Relaxed structures from a DFT study of interstitial H near the interface of amorphous HfO2 on amorphous InGaZnO4

They can include metastable forms and reference structures, such as a clean host or a free molecule. Learned potentials proposed many of the starting structures, and made any amorphous part.

A periodic cell (Ga40HHf80In40O320Zn40, charge -1), relaxed in HSE06:
521
Lattice="11 11 0 -11 11 0 0 0 26.3517" pbc="T T T"
O -3.108 12.064 0.023
O -4.933 8.39 0.099
O 6.061 8.436 0.09
O 7.88 12.06 0.063
In -9.251 9.366 0.193
In 1.687 9.371 0.224
O 4.25 5.929 0.42
O 4.355 16.726 0.429
O -5.742 11.087 0.475
O 5.177 11.123 0.483
Ga 0.926 4.334 0.711
O -7.568 8.296 0.659
O 3.414 8.391 0.679
Ga 0.81 15.337 0.705
H -5.783 14.886 0.837
In -1.446 2.165 0.883
O -0.567 5.634 0.913
In -1.424 13.061 0.912
O -0.642 16.622 0.912
Zn -5.784 13.076 0.971
Zn 5.229 13.055 1.005
O 0.193 8.005 1.119
O 0.229 18.975 1.095
O -3.345 9.765 1.53
O 7.675 9.782 1.522
Zn -4.012 7.512 1.606
Zn 7.029 7.645 1.641
O -3.798 5.435 1.677
O -3.761 16.561 1.701
In -6.159 9.579 1.805
In 4.807 9.619 1.825
O -10.244 10.297 1.832
In -1.294 9.573 1.885
O 0.756 10.318 1.864
In -9.107 12.038 1.922
In 1.892 12.056 1.939
In -1.268 20.559 1.871
O 0.776 2.844 1.981
O 1.854 5.366 2
O 0.724 13.831 1.966
O 1.835 16.359 1.954
Zn -3.746 11.581 2.058
Zn 7.276 11.608 2.053
Ga -1.988 5.513 2.23
O 3.646 13.179 2.211
In 3.623 17.63 2.173
In 3.603 6.678 2.253
O -2.204 7.45 2.331
O -7.358 13.119 2.255
Ga -1.995 16.541 2.33
Ga 0.626 6.76 2.434
O 6.611 13.44 2.372
Zn -5.042 15.219 2.358
Ga 0.646 17.762 2.443
O -2.162 18.509 2.381
O -4.392 13.363 2.471
O -1.749 3.672 2.626
O -1.708 11.788 2.61
O 9.256 11.89 2.657
O -1.782 14.67 2.67
O -5.653 7.75 2.769
O 5.358 7.81 2.776
O -7.797 10.422 2.83
Zn 2.99 3.786 2.899
O 3.196 10.472 2.874
Zn 2.956 14.826 2.873
Zn 6.194 15.242 2.884
O 1.947 7.831 3.123
O 1.979 18.809 3.121
O 4.531 4.942 3.442
O -5.152 10.801 3.415
O 5.865 10.878 3.396
O 4.514 15.917 3.465
O -0.53 5.923 3.644
Ga -9.375 9.604 3.571
Ga 1.593 9.625 3.579
Zn -6.745 11.912 3.728
Zn 4.243 11.963 3.726
O -0.509 16.924 3.652
In 0.136 3.856 3.777
Zn 8.155 13.468 3.824
Zn -2.984 13.588 3.845
In 0.103 14.831 3.792
O -0.666 9.297 3.941
O -0.644 20.318 3.938
O -9.772 11.603 4.101
O 1.207 11.636 4.11
O -3.336 5.976 4.529
In -1.878 7.599 4.519
O 2.025 4.018 4.588
In -0.825 11.405 4.592
In 10.204 11.392 4.596
O 2 15.02 4.564
O -3.26 16.989 4.569
In -1.851 18.637 4.556
In 5.839 7.14 4.689
In -5.211 7.165 4.725
Ga 6.84 10.379 4.844
O 3.706 6.868 4.921
Ga -4.157 10.358 4.861
O -3.718 8.622 4.991
O 7.288 8.649 4.973
O 3.685 17.841 4.969
O 6.805 14.257 5.056
O -0.765 2.65 5.184
O -2.82 11.632 5.246
O 8.188 11.654 5.242
O -0.762 13.636 5.214
O -4.144 14.189 5.274
O -8.941 9.424 5.437
O 2.054 9.444 5.431
O -7.249 12.663 5.43
O 3.747 12.719 5.42
In 3.666 4.866 5.523
In 3.63 15.839 5.542
Ga -3.732 4.812 5.895
Ga -3.72 15.821 5.916
Ga -7.99 8.026 6.146
Ga 3.015 8.038 6.11
In -8.975 11.604 6.091
In 2.01 11.628 6.089
Zn -5.586 13.142 6.137
Zn 5.447 13.161 6.074
O -5.357 5.605 6.306
O 5.982 11.089 6.329
O -5.343 16.649 6.285
O -5.013 11.065 6.352
O -1.081 7.5 6.464
O -0.043 10.749 6.497
O -1.071 18.516 6.498
O -0.035 21.749 6.504
O -6.249 8.474 6.743
O 4.739 8.496 6.735
Zn 0.389 8.798 6.741
Zn 0.402 19.802 6.777
Ga -0.351 3.047 6.935
Ga -0.365 14.051 6.957
Ga -3.267 11.977 7.081
Ga 7.746 11.973 7.084
O 0.081 4.759 7.428
O -2.665 4.895 7.403
O 1.827 7.424 7.354
O 0.068 15.766 7.442
O 1.829 18.434 7.404
O 3.325 4.521 7.545
Ga -6.123 10.141 7.494
Ga 4.869 10.162 7.474
O -2.68 15.917 7.451
O 1.005 1.919 7.605
Ga -1.228 6.087 7.581
O 0.997 12.92 7.615
O 3.292 15.51 7.563
Ga -1.24 17.095 7.606
Zn -5.446 6.959 7.724
Zn 5.547 6.989 7.715
O -7.868 10.701 7.715
O 3.129 10.732 7.705
O 6.482 13.238 7.718
O -1.797 2.17 7.759
O -4.551 13.186 7.794
O -1.814 13.172 7.772
Zn 1.764 5.608 8.058
O -2.557 10.6 8.094
O 8.453 10.599 8.085
Zn 1.745 16.611 8.089
In -0.616 11.377 8.428
In 10.394 11.387 8.436
O -3.823 7.286 8.702
O 7.171 7.307 8.697
O 0.595 9.527 8.834
O 0.586 20.533 8.849
In -3.192 3.455 8.927
In -3.208 14.446 8.94
O 5.738 10.419 9.044
O -5.267 10.384 9.075
Zn 2.027 2.261 9.165
Ga 4.208 4.538 9.248
Zn 2.034 13.257 9.166
O 4.506 6.443 9.252
O -0.76 6.663 9.327
In -3.446 9.193 9.275
In 7.546 9.21 9.276
Ga -8.634 9.993 9.265
Ga 2.369 10.001 9.25
Ga 4.204 15.535 9.251
O 4.505 17.432 9.261
O -0.761 17.667 9.349
Zn -5.492 12.383 9.474
Zn 5.508 12.394 9.457
O -7.076 13.694 9.559
O 3.937 13.688 9.554
O -7.383 8.897 10.024
O 3.623 8.909 10.012
O -4.902 15.487 9.999
O 6.108 15.48 9.997
O 2.398 5.395 10.095
Ga -0.105 8.319 10.058
O 2.392 16.394 10.111
Ga -0.114 19.325 10.074
O -8.856 11.468 10.284
O 2.158 11.467 10.285
O -3.823 12.967 10.333
O 7.182 12.961 10.295
O -0.902 11.898 10.392
O 10.09 11.904 10.397
In -4.683 6.596 10.55
In 6.317 6.603 10.541
Ga 3.151 7.135 10.532
Ga 3.146 18.13 10.545
O -1.988 3.958 10.607
O -1.727 9.007 10.599
O -2.001 14.958 10.625
O -1.737 20.019 10.605
Ga -1.386 5.687 10.78
Ga -1.39 16.684 10.794
O 1.342 2.757 10.946
O 1.355 13.751 10.948
O 1.384 7.889 11.065
O -4.518 8.766 11.098
O 6.472 8.781 11.09
Ga -6.087 9.836 11.101
Ga 4.903 9.843 11.109
O 1.377 18.892 11.076
O -5.982 11.666 11.306
O 5.033 11.67 11.306
In -2.654 11.682 11.385
In 8.333 11.683 11.384
Ga 1.695 4.415 11.617
O -2.836 6.424 11.611
Zn -10.359 11.604 11.558
Zn 0.65 11.611 11.554
In 3.382 12.847 11.573
In -7.628 12.85 11.571
Ga 1.695 15.407 11.631
O -2.842 17.433 11.615
Zn -4.22 14.362 11.716
Zn 6.778 14.36 11.7
O -0.006 5.219 11.897
O -6.466 6.729 11.869
O 4.534 6.733 11.862
O -0.009 16.209 11.907
O 3.466 3.921 12.164
O 3.474 14.916 12.161
In -1.128 3.248 12.471
In -2.428 8.442 12.533
In -1.134 14.246 12.484
In -2.427 19.449 12.539
O 0.298 9.954 12.567
O 0.282 20.947 12.571
O -6.759 9.42 12.79
O 4.234 9.42 12.794
Ga 4.449 5.23 12.885
O -3.056 13.173 12.916
O 7.937 13.178 12.902
Ga 4.452 16.224 12.889
Ga 1.044 8.322 12.951
O -2.904 10.504 13.014
O 8.087 10.51 13.02
Ga 1.039 19.319 12.958
O -4.83 15.534 13.149
O 6.171 15.527 13.148
O -0.23 1.561 13.185
O -0.222 12.564 13.188
O -0.621 7.488 13.347
O -8.367 12.021 13.318
O 2.644 12.027 13.323
O 2 6.703 13.448
O -0.625 18.482 13.353
Zn -5.473 8.273 13.507
Zn 5.524 8.276 13.509
O 1.998 17.699 13.453
O 1.14 3.915 13.585
O 1.151 14.915 13.592
Zn -3.255 5.795 13.709
Zn -3.253 16.803 13.714
O -3.773 7.632 13.831
O 7.225 7.641 13.835
O -1.618 4.614 13.982
Zn -0.721 10.722 13.951
Zn 10.276 10.725 13.959
O -1.617 15.615 13.991
Hf 0.218 5.732 14.122
Zn -7.737 10.324 14.144
Hf 0.22 16.728 14.13
Zn 3.26 10.328 14.15
Hf 1.421 2.123 14.458
Hf 1.43 13.122 14.467
Hf -3.572 11.977 14.634
Hf 7.428 11.978 14.637
O 4.252 5.529 14.712
O 1.842 8.86 14.74
O 4.25 16.523 14.715
O 1.839 19.856 14.741
O -5.342 13.271 15.073
O 5.658 13.265 15.084
Hf 2.978 7.148 15.267
O -6.294 8.211 15.332
O 4.709 8.214 15.337
Hf 2.979 18.143 15.27
O -2.029 10.897 15.387
O 8.971 10.901 15.395
Hf -5.339 15.247 15.399
Hf 5.658 15.242 15.405
O -10.334 11.319 15.518
O 0.671 11.321 15.513
O -3.664 5.194 15.66
O -4.917 10.834 15.711
O 6.093 10.837 15.728
O -2.561 13.363 15.723
O 8.44 13.364 15.726
O -3.659 16.195 15.662
O 1.636 5.672 15.817
O -8.13 13.628 15.829
O 2.877 13.623 15.845
O 1.64 16.665 15.826
O 0.096 2.799 15.924
O -0.807 6.017 15.904
O 0.101 13.797 15.932
O -0.802 17.016 15.912
O -7.656 10.74 16.053
O 3.35 10.744 16.058
Hf -1.824 4.279 16.191
Hf -1.821 15.277 16.197
Hf -6.487 12.271 16.51
Hf 4.522 12.268 16.531
Hf -0.989 1.167 16.585
Hf -0.992 12.165 16.573
Hf -9.695 9.731 16.714
Hf 1.307 9.737 16.717
Hf -5.172 9.048 16.783
Hf 5.833 9.046 16.789
O -3.497 8.058 16.929
O 7.509 8.058 16.938
O 2.395 7.861 17.135
O -0.2 8.262 17.125
O 2.392 18.852 17.136
O -0.2 19.259 17.135
O -5.617 15.294 17.335
O 5.379 15.289 17.339
Hf 0.586 6.41 17.439
Hf 0.593 17.41 17.446
Hf 1.747 3.351 17.462
Hf 1.758 14.353 17.477
O -0.137 4.336 17.648
O -0.124 15.34 17.652
O -0.521 10.604 17.809
O 10.465 10.598 17.818
O -5.913 7.413 17.918
O 5.091 7.417 17.927
O -2.706 4.626 17.955
O -5.175 12.464 18.021
O 5.841 12.477 18.047
O -2.697 15.63 17.96
Hf -1.965 8.757 18.128
Hf -1.963 19.758 18.141
Hf -4.269 6.113 18.167
O -7.543 13.295 18.243
Hf -4.265 17.11 18.172
O -1.679 1.977 18.306
O -8.749 10.244 18.35
O -1.665 12.98 18.292
O 3.465 13.288 18.259
O 2.251 10.262 18.352
O 2.085 5.149 18.536
O -5.903 9.92 18.527
O 5.092 9.93 18.523
O -3.046 10.406 18.548
O 1.021 1.947 18.6
O 7.948 10.399 18.569
O 1.031 12.976 18.645
O 2.093 16.148 18.554
Hf -7.457 8.501 19.034
Hf 3.534 8.504 19.028
Hf -5.8 14.21 19.142
O -2.886 7.192 19.195
Hf 5.203 14.219 19.16
O -2.883 18.189 19.205
Hf -1.195 3.779 19.303
O -0.428 6.136 19.308
Hf -1.179 14.777 19.303
O -0.417 17.134 19.323
Hf -1.338 11.408 19.634
Hf 9.657 11.412 19.645
O -5.171 5.289 19.704
O 1.66 7.771 19.686
Hf -4.698 11.255 19.744
Hf -8.452 11.839 19.657
Hf 2.55 11.843 19.682
O -5.163 16.284 19.709
O 1.661 18.773 19.695
Hf 6.297 11.257 19.753
O -1.023 8.964 19.953
O -1.028 19.956 19.975
O -4.154 13.503 20.104
O 6.823 13.511 20.176
O -6.456 12.281 20.339
Hf 1.364 5.769 20.361
O 4.543 12.286 20.371
Hf 1.367 16.768 20.376
O -2.379 4.778 20.544
O -2.359 15.779 20.549
O -8.016 9.933 20.625
O 2.996 9.928 20.615
O -10.493 11.166 20.598
O 0.514 11.172 20.606
O 0.411 4.03 20.691
O -6.751 7.588 20.668
O 4.251 7.592 20.672
O -1.297 13.189 20.732
O 0.413 15.032 20.723
O -1.306 2.197 20.756
O -6.838 14.839 20.792
O 4.156 14.842 20.799
Hf -1.756 6.69 20.911
O -2.898 11.16 20.913
O 8.092 11.177 20.922
Hf -1.754 17.692 20.918
Hf 0.774 9.123 21.043
Hf 0.794 20.126 21.037
O -8.747 13.002 21.327
O -5.019 9.919 21.434
O 5.973 9.928 21.439
O 2.258 13.004 21.376
Hf 4.649 5.716 21.61
Hf 4.649 16.733 21.605
Hf -3.504 3.564 21.746
O 0.153 7.014 21.73
Hf -3.508 14.536 21.704
O 0.151 18.03 21.746
Hf 0.374 2.237 21.86
O -3.102 7.83 21.853
Hf 0.366 13.225 21.864
O -3.119 18.823 21.857
O 2.533 5.902 21.971
O 2.525 16.934 21.992
O -4.51 5.227 22.287
Hf 4.171 9.231 22.26
Hf -6.829 9.268 22.297
Hf -6.91 13.339 22.303
Hf 4.104 13.344 22.326
O -4.508 16.203 22.291
Hf -3.134 9.781 22.397
Hf 7.891 9.779 22.385
O -0.903 9.533 22.545
O 2.077 8.671 22.586
O 2.07 19.691 22.608
O -0.953 20.546 22.57
O 4.025 11.236 22.842
O -6.907 11.255 22.837
O -4.845 13.361 22.754
O -2.055 5.648 22.861
O 6.132 13.436 22.886
O -2.074 16.67 22.878
O -5.921 7.432 23.108
O 5.103 7.386 23.097
O -2.308 13.881 23.185
O 4.13 15.302 23.221
O -2.34 2.922 23.265
O 4.163 4.263 23.261
O 0.529 0.827 23.432
Hf 1.529 6.947 23.442
O 0.612 11.815 23.445
O 0.354 3.402 23.504
O 0.364 14.379 23.521
Hf -3.803 17.744 23.543
Hf 1.51 17.968 23.455
Hf -3.743 6.724 23.569
O -2.444 11.112 23.967
O 8.487 11.117 24.013
O -3.661 8.716 24.13
O 7.242 8.779 24.099
O -7.957 13.047 24.121
Hf -0.599 10.404 24.342
O 3.229 13.12 24.291
Hf -1.358 15.38 24.293
Hf -1.322 4.427 24.351
Hf 10.371 10.421 24.368
O -7.026 9.346 24.534
O 3.933 9.288 24.495
O -4.809 11.131 24.47
Hf -3.764 12.931 24.51
O 0.091 6.024 24.595
O 2.965 6.347 24.644
O 6.103 11.323 24.585
Hf 7.282 13.011 24.589
O 0.062 17.013 24.589
O 2.945 17.371 24.697
O -5.118 5.869 24.884
O 0.622 8.622 24.882
Hf 4.107 11.254 24.871
Hf -6.803 11.405 24.872
O -5.163 16.795 24.92
O 0.608 19.633 24.882
Hf 1.182 2.071 24.976
Hf 1.18 13.064 24.999
Hf 4.103 4.366 25.233
Hf 3.968 15.391 25.185
O -2.491 6.312 25.273
Hf -6.428 7.479 25.294
O -5.695 13.485 25.331
O -2.556 17.405 25.277
Hf 4.534 7.456 25.362
O -2.934 14.639 25.455
O -2.762 3.592 25.628
O 5.539 14.096 25.733
Hf -3.707 9.994 25.791
Hf 7.276 10.033 25.775
O -0.219 0.802 25.914
O -0.246 3.374 25.936
Hf -0.837 7.282 25.864
O -1.677 9.251 25.894
O -0.186 11.779 25.908
O -0.358 14.33 25.931
Hf -0.84 18.28 25.862
O -1.704 20.242 25.886
O 2.316 3.696 25.988
O 2.192 14.721 25.971
O -8.59 11.424 26.126
O 2.379 11.417 26.129
Zn -4.143 4.849 26.224
Zn -3.898 16.106 26.21
